Relaxed structures: Fm-3m SrS(100) on P42/mnm SnO2(100)

5 cells of SrS(100) on 6 of SnO2(100), with [031] along [010]; the film is strained by +0.9% and −0.2% in the plane and +0.1% along its normal. The learned potential PET-MAD placed the film on the substrate, for up to three pairs of terminations. DFT then relaxed up to 6 Å on each side of the interface, with the rest of the substrate held and the rest of the film rigid, and the same atoms of each slab alone.

The interface (96 O, 30 S, 48 Sn and 30 Sr atoms), relaxed in r2SCAN+rVV10:
204
Lattice="0 9.5039 0 -9.6145 0 0 0 0 50.4" pbc="T T F"
O -6.41 1.725 6.977
O -3.206 1.725 6.977
O -0.001 1.725 6.977
O -6.41 6.477 6.977
O -3.206 6.477 6.977
O -0.001 6.477 6.977
Sn -8.013 2.321 8.011
Sn -4.808 2.321 8.011
Sn -1.603 2.321 8.011
Sn -8.013 7.073 8.011
Sn -4.808 7.073 8.011
Sn -1.603 7.073 8.011
O -6.41 3.425 8.87
O -3.205 3.425 8.87
O 0 3.425 8.87
O -6.41 8.177 8.87
O -3.205 8.177 8.87
O 0 8.177 8.87
O -8.013 0.973 9.528
O -4.809 0.973 9.528
O -1.604 0.973 9.528
O -8.013 5.725 9.528
O -4.809 5.725 9.528
O -1.604 5.725 9.528
Sn -6.411 0.005 10.413
Sn -3.206 0.005 10.413
Sn -0.001 0.005 10.413
Sn -6.411 4.757 10.413
Sn -3.206 4.757 10.413
Sn -0.001 4.757 10.413
O -8.013 3.822 11.32
O -4.809 3.822 11.32
O -1.604 3.822 11.32
O -8.013 8.574 11.32
O -4.809 8.574 11.32
O -1.604 8.574 11.32
O -6.41 1.451 11.872
O -3.205 1.451 11.872
O 0 1.451 11.872
O -6.41 6.203 11.872
O -3.205 6.203 11.872
O 0 6.203 11.872
Sn -8.012 2.376 12.785
Sn -4.807 2.376 12.785
Sn -1.602 2.376 12.785
Sn -8.012 7.128 12.785
Sn -4.807 7.128 12.785
Sn -1.602 7.128 12.785
O -6.41 3.3 13.708
O -3.205 3.3 13.708
O 0 3.3 13.708
O -6.41 8.052 13.708
O -3.205 8.052 13.708
O 0 8.052 13.708
O -8.012 0.923 14.237
O -4.807 0.923 14.237
O -1.602 0.923 14.237
O -8.012 5.676 14.237
O -4.807 5.676 14.237
O -1.602 5.676 14.237
Sn -6.41 0 15.161
Sn -3.205 0 15.161
Sn 0 0 15.161
Sn -6.41 4.752 15.161
Sn -3.205 4.752 15.161
Sn 0 4.752 15.161
O -8.012 3.828 16.084
O -4.807 3.828 16.084
O -1.602 3.828 16.084
O -8.012 8.58 16.084
O -4.807 8.58 16.084
O -1.602 8.58 16.084
O -6.41 1.452 16.613
O -3.205 1.452 16.613
O 0 1.452 16.613
O -6.41 6.204 16.613
O -3.205 6.204 16.613
O 0 6.204 16.613
Sn -8.012 2.376 17.537
Sn -4.807 2.376 17.537
Sn -1.602 2.376 17.537
Sn -8.012 7.128 17.537
Sn -4.807 7.128 17.537
Sn -1.602 7.128 17.537
O -6.41 3.3 18.46
O -3.205 3.3 18.46
O 0 3.3 18.46
O -6.41 8.052 18.46
O -3.205 8.052 18.46
O 0 8.052 18.46
O -8.012 0.923 18.989
O -4.807 0.923 18.989
O -1.602 0.923 18.989
O -8.012 5.676 18.989
O -4.807 5.676 18.989
O -1.602 5.676 18.989
Sn -6.41 0 19.913
Sn -3.205 0 19.913
Sn 0 0 19.913
Sn -6.41 4.752 19.913
Sn -3.205 4.752 19.913
Sn 0 4.752 19.913
O -8.011 3.813 20.796
O -4.805 3.835 20.833
O -1.605 3.833 20.821
O -8.017 8.586 20.828
O -4.809 8.554 20.834
O -1.596 8.562 20.821
O -6.364 1.444 21.372
O -3.209 1.449 21.409
O -0.039 1.436 21.364
O -9.612 6.184 21.396
O -6.403 6.188 21.384
O -3.219 6.172 21.396
Sn -8.011 2.333 22.208
Sn -4.777 2.447 22.331
Sn -1.629 2.423 22.309
Sn -8.005 7.148 22.27
Sn -4.815 7.088 22.334
Sn -1.608 7.117 22.279
O -9.585 3.341 23.094
O -6.458 3.335 23.132
O -3.201 8.104 23.112
O -9.606 8.083 23.22
O -6.423 8.108 23.178
O -3.18 3.408 23.265
O -8.017 1 23.75
O -1.592 1.046 23.835
O -7.966 5.808 23.783
O -4.802 1.093 23.861
O -1.635 5.834 23.858
O -4.84 5.771 23.959
Sn -9.612 4.761 24.496
Sn -3.207 9.442 24.592
Sn -6.419 4.587 24.69
Sn -6.385 9.482 24.659
Sn -0.005 9.479 24.683
Sn -3.204 4.765 24.996
O -4.78 8.639 25.52
O -4.871 3.688 25.597
O -1.417 4.014 25.674
O -8.108 4.157 25.694
O -1.634 8.778 25.674
O -7.989 9.143 25.864
S -3.369 5.719 27.391
Sr -4.329 2.761 28.039
Sr -0.292 4.478 27.988
Sr -2.299 8.455 28.085
Sr -8.108 0.777 28.236
S -1.38 1.735 28.17
Sr -6.262 6.626 28.218
S -9.115 7.362 28.248
S -5.26 9.464 28.328
S -7.055 3.683 28.385
S -0.462 4.609 31.144
S -8.129 0.801 31.226
Sr -1.391 1.762 31.15
S -4.237 2.778 31.16
Sr -7.154 3.67 31.225
S -6.14 6.536 31.173
Sr -9.091 7.444 31.178
S -2.358 8.386 31.16
Sr -5.218 9.418 31.214
Sr -3.287 5.57 31.252
Sr -8.111 0.821 34.194
S -1.381 1.771 34.194
Sr -4.265 2.721 34.194
S -7.149 3.672 34.194
Sr -0.419 4.622 34.194
S -3.304 5.573 34.194
Sr -6.188 6.523 34.194
S -9.072 7.473 34.194
Sr -2.342 8.424 34.194
S -5.227 9.374 34.194
S -8.111 0.821 37.21
Sr -1.381 1.771 37.21
S -4.265 2.721 37.21
Sr -7.149 3.672 37.21
S -0.419 4.622 37.21
Sr -3.304 5.573 37.21
S -6.188 6.523 37.21
Sr -9.072 7.473 37.21
S -2.342 8.424 37.21
Sr -5.227 9.374 37.21
Sr -8.105 0.822 40.228
S -1.377 1.773 40.214
Sr -4.259 2.722 40.228
S -7.146 3.674 40.214
Sr -0.413 4.623 40.228
S -3.3 5.574 40.214
Sr -6.182 6.524 40.228
S -9.069 7.475 40.214
Sr -2.336 8.425 40.228
S -5.223 9.376 40.214
S -8.107 0.82 43.211
Sr -1.376 1.769 43.165
S -4.261 2.72 43.211
Sr -7.145 3.67 43.165
S -0.415 4.621 43.211
Sr -3.299 5.571 43.165
S -6.184 6.522 43.211
Sr -9.068 7.471 43.165
S -2.338 8.423 43.211
Sr -5.222 9.372 43.165

The strained slab of Fm-3m SrS(100) alone (30 S and 30 Sr atoms), relaxed in r2SCAN+rVV10:
60
Lattice="0 9.5039 0 -9.6145 0 0 0 0 28.8" pbc="T T F"
Sr -8.111 0.847 6.938
S -1.38 1.798 6.89
Sr -4.264 2.747 6.938
S -7.147 3.7 6.89
Sr -0.418 4.648 6.938
S -3.303 5.6 6.888
Sr -6.186 6.549 6.937
S -9.071 7.499 6.888
Sr -2.341 8.45 6.938
S -5.226 9.401 6.888
S -8.114 0.851 9.892
Sr -1.38 1.797 9.875
S -4.267 2.75 9.892
Sr -7.151 3.7 9.874
S -0.422 4.65 9.892
Sr -3.305 5.599 9.876
S -6.192 6.552 9.889
Sr -9.073 7.5 9.874
S -2.345 8.453 9.892
Sr -5.227 9.402 9.874
Sr -8.115 0.851 12.895
S -1.385 1.801 12.895
Sr -4.269 2.751 12.895
S -7.154 3.702 12.895
Sr -0.423 4.652 12.895
S -3.308 5.603 12.895
Sr -6.192 6.553 12.895
S -9.076 7.503 12.895
Sr -2.346 8.454 12.895
S -5.231 9.404 12.895
S -8.115 0.851 15.911
Sr -1.385 1.801 15.911
S -4.269 2.751 15.911
Sr -7.154 3.702 15.911
S -0.423 4.652 15.911
Sr -3.308 5.603 15.911
S -6.192 6.553 15.911
Sr -9.076 7.503 15.911
S -2.346 8.454 15.911
Sr -5.231 9.404 15.911
Sr -8.109 0.852 18.929
S -1.381 1.803 18.914
Sr -4.263 2.752 18.929
S -7.15 3.704 18.914
Sr -0.417 4.653 18.929
S -3.304 5.604 18.914
Sr -6.186 6.554 18.929
S -9.073 7.505 18.914
Sr -2.34 8.455 18.929
S -5.227 9.406 18.914
S -8.111 0.85 21.912
Sr -1.381 1.799 21.865
S -4.265 2.75 21.912
Sr -7.149 3.7 21.865
S -0.419 4.651 21.912
Sr -3.303 5.601 21.865
S -6.188 6.552 21.912
Sr -9.072 7.501 21.865
S -2.342 8.453 21.912
Sr -5.226 9.402 21.865
